Relaxed surfaces of Ni4SiP (P-6)

Miller indices refer to the conventional cell with roughly a = 6.0 Å, c = 6.4 Å. A slab's termination, or an adsorbate's site, needn't be the most stable one. Unless it was free, the lattice is the bulk crystal's, which may come from another functional.

A (10-11) slab (24 Ni, 6 P and 6 Si atoms), relaxed in RPBE with the first 17 atoms held:
36
Lattice="6.0278 0 0 3.0139 8.3913 0 0 0 21.5665" pbc="T T F"
Ni 1.195 0.012 9.62
Si 3.014 6.226 9.716
Ni 5.252 5.978 10.03
Ni 5.28 1.712 10.117
Ni 3.655 3.85 10.063
P 6.028 3.854 10.054
Si 3.014 1.489 10.398
Ni 7.206 7.713 10.489
Ni 7.576 5.145 11.077
Ni 1.195 2.581 11.661
P 6.028 0.407 11.76
Ni 2.191 0.157 12.074
Ni 5.255 4.309 12.13
Ni 3.655 6.426 12.109
P 6.028 6.433 12.103
Si 3.014 4.061 12.441
Ni 4.192 1.89 12.53
Ni 1.513 0.108 7.177
P 3.021 3.793 7.74
Ni 4.066 5.826 7.761
P 5.861 1.267 7.89
Ni 8.262 7.561 8.041
Ni 5.174 3.394 8.052
Ni 3.626 1.167 8.186
Si 6.037 7.188 8.193
Ni 7.31 5.114 8.512
Ni 1.525 2.545 8.861
Ni 7.547 7.778 13.169
Ni 7.308 5.172 13.653
Ni 0.583 0.778 13.904
Si 6.012 3.088 13.968
Ni 2.232 2.744 14.123
Ni 5.235 6.932 14.148
P 2.891 0.685 14.177
Ni 4.092 4.499 14.354
Si 3.003 6.585 14.455

A (10-11) slab (24 Ni, 6 P and 6 Si atoms), relaxed in RPBE with the first 19 atoms held:
36
Lattice="6.0278 0 0 3.0139 8.3913 0 0 0 21.5665" pbc="T T F"
Ni 1.513 0.108 5.927
P 3.021 3.793 6.49
Ni 4.066 5.826 6.511
P 5.861 1.267 6.64
Ni 5.174 3.394 6.802
Ni 8.262 7.561 6.791
Ni 3.626 1.167 6.936
Si 6.037 7.188 6.943
Ni 7.31 5.114 7.262
Ni 1.525 2.545 7.611
Ni 1.195 0.012 8.37
Si 3.014 6.226 8.466
Ni 3.655 3.85 8.813
P 6.028 3.854 8.804
Ni 5.252 5.978 8.78
Ni 5.28 1.712 8.867
Si 3.014 1.489 9.148
Ni 7.206 7.713 9.239
Ni 7.576 5.145 9.827
Ni 1.137 2.559 10.383
P 5.992 0.401 10.522
Ni 3.639 6.516 10.748
Ni 2.229 0.178 10.78
Ni 5.273 4.326 10.861
P 6.043 6.443 10.891
Si 2.985 3.959 11.133
Ni 4.327 1.92 11.514
Ni 7.539 7.772 11.944
Ni 7.343 5.157 12.393
Ni 0.6 0.74 12.649
Si 6.025 3.107 12.732
P 2.884 0.674 12.938
Ni 2.214 2.726 12.873
Ni 5.229 6.922 12.896
Ni 4.048 4.477 13.045
Si 3.018 6.572 13.173

A (10-11) slab (24 Ni, 6 P and 6 Si atoms), relaxed in RPBE with the first 20 atoms held:
36
Lattice="6.0278 0 0 3.0139 8.3913 0 0 0 21.5665" pbc="T T F"
Si 3.003 6.585 5.862
Ni 4.092 4.499 5.963
P 2.891 0.685 6.14
Ni 2.232 2.744 6.194
Ni 5.235 6.932 6.169
Si 6.012 3.088 6.348
Ni 0.583 0.778 6.412
Ni 7.308 5.172 6.663
Ni 7.547 7.778 7.147
Ni 4.192 1.89 7.786
Si 3.014 4.061 7.875
Ni 2.191 0.157 8.242
Ni 5.255 4.309 8.187
Ni 3.655 6.426 8.207
P 6.028 6.433 8.213
P 6.028 0.407 8.557
Ni 1.195 2.581 8.656
Ni 7.576 5.145 9.239
Ni 7.206 7.713 9.827
Si 3.014 1.489 9.919
Ni 5.317 1.69 10.207
Ni 3.642 3.802 10.197
P 6.092 3.813 10.29
Ni 5.303 5.936 10.289
Si 3.014 6.248 10.571
Ni 4.203 8.345 10.602
Ni 1.539 2.5 11.488
Ni 7.359 5.09 11.807
Ni 3.641 1.153 12.126
Si 6.057 7.156 12.116
Ni 5.179 3.392 12.254
Ni 8.274 7.559 12.264
P 5.852 1.264 12.451
Ni 4.059 5.816 12.524
P 3.041 3.772 12.573
Ni 1.537 0.122 13.066

A (10-11) slab with H added as an adsorbate (1 H, 24 Ni, 6 P and 6 Si atoms), relaxed in RPBE with the first 20 atoms held:
37
Lattice="6.0278 0 0 3.0139 8.3913 0 0 0 21.5665" pbc="T T F"
Si 3.003 6.585 5.862
Ni 4.092 4.499 5.963
P 2.891 0.685 6.14
Ni 2.232 2.744 6.194
Ni 5.235 6.932 6.169
Si 6.012 3.088 6.348
Ni 0.583 0.778 6.412
Ni 7.308 5.172 6.663
Ni 7.547 7.778 7.147
Ni 4.192 1.89 7.786
Si 3.014 4.061 7.875
Ni 2.191 0.157 8.242
Ni 5.255 4.309 8.187
Ni 3.655 6.426 8.207
P 6.028 6.433 8.213
P 6.028 0.407 8.557
Ni 1.195 2.581 8.656
Ni 7.576 5.145 9.239
Ni 7.206 7.713 9.827
Si 3.014 1.489 9.919
Ni 5.302 1.704 10.197
Ni 3.625 3.815 10.202
P 6.092 3.813 10.28
Ni 5.289 5.934 10.295
Si 3.004 6.243 10.593
Ni 4.173 8.36 10.571
Ni 1.525 2.478 11.497
Ni 7.341 5.069 11.801
Ni 3.621 1.147 12.129
Si 6.057 7.159 12.095
Ni 5.162 3.4 12.236
Ni 8.265 7.542 12.333
P 5.84 1.273 12.422
P 3.027 3.752 12.578
Ni 4.057 5.799 12.58
Ni 1.481 0.037 13.073
H 3.501 7.119 13.518

A (10-11) slab with H added as an adsorbate (1 H, 24 Ni, 6 P and 6 Si atoms), relaxed in RPBE with the first 19 atoms held:
37
Lattice="6.0278 0 0 3.0139 8.3913 0 0 0 21.5665" pbc="T T F"
Ni 1.513 0.108 5.927
P 3.021 3.793 6.49
Ni 4.066 5.826 6.511
P 5.861 1.267 6.64
Ni 5.174 3.394 6.802
Ni 8.262 7.561 6.791
Ni 3.626 1.167 6.936
Si 6.037 7.188 6.943
Ni 7.31 5.114 7.262
Ni 1.525 2.545 7.611
Ni 1.195 0.012 8.37
Si 3.014 6.226 8.466
Ni 3.655 3.85 8.813
P 6.028 3.854 8.804
Ni 5.252 5.978 8.78
Ni 5.28 1.712 8.867
Si 3.014 1.489 9.148
Ni 7.206 7.713 9.239
Ni 7.576 5.145 9.827
Ni 1.141 2.575 10.427
P 5.986 0.379 10.499
Ni 2.208 0.162 10.762
Ni 3.627 6.454 10.79
Ni 5.261 4.332 10.871
P 6.044 6.446 10.88
Si 2.981 3.966 11.143
Ni 4.282 1.91 11.43
Ni 7.523 7.799 11.952
Ni 7.329 5.192 12.377
Ni 0.595 0.811 12.606
Si 5.99 3.121 12.724
P 2.858 0.691 12.912
Ni 5.212 6.937 12.869
Ni 2.219 2.772 12.962
Ni 4.007 4.541 13.093
Si 3.008 6.655 13.195
H 3.094 3.616 14.047

A (10-11) slab with H added as an adsorbate (1 H, 24 Ni, 6 P and 6 Si atoms), relaxed in RPBE with the first 19 atoms held:
37
Lattice="6.0278 0 0 3.0139 8.3913 0 0 0 21.5665" pbc="T T F"
Ni 1.513 0.108 5.927
P 3.021 3.793 6.49
Ni 4.066 5.826 6.511
P 5.861 1.267 6.64
Ni 5.174 3.394 6.802
Ni 8.262 7.561 6.791
Ni 3.626 1.167 6.936
Si 6.037 7.188 6.943
Ni 7.31 5.114 7.262
Ni 1.525 2.545 7.611
Ni 1.195 0.012 8.37
Si 3.014 6.226 8.466
Ni 3.655 3.85 8.813
P 6.028 3.854 8.804
Ni 5.252 5.978 8.78
Ni 5.28 1.712 8.867
Si 3.014 1.489 9.148
Ni 7.206 7.713 9.239
Ni 7.576 5.145 9.827
Ni 1.14 2.558 10.395
P 5.996 0.394 10.522
Ni 2.226 0.174 10.774
Ni 3.649 6.45 10.795
Ni 5.263 4.308 10.854
P 6.039 6.443 10.887
Si 2.986 3.977 11.144
Ni 4.336 1.921 11.503
Ni 7.544 7.782 11.963
Ni 7.301 5.186 12.356
Ni 0.616 0.784 12.647
Si 6.035 3.135 12.74
P 2.894 0.715 12.926
Ni 2.237 2.767 12.896
Ni 5.254 6.981 12.895
Ni 4.093 4.568 13.055
Si 3.035 6.615 13.186
H 3.348 5.319 14.292
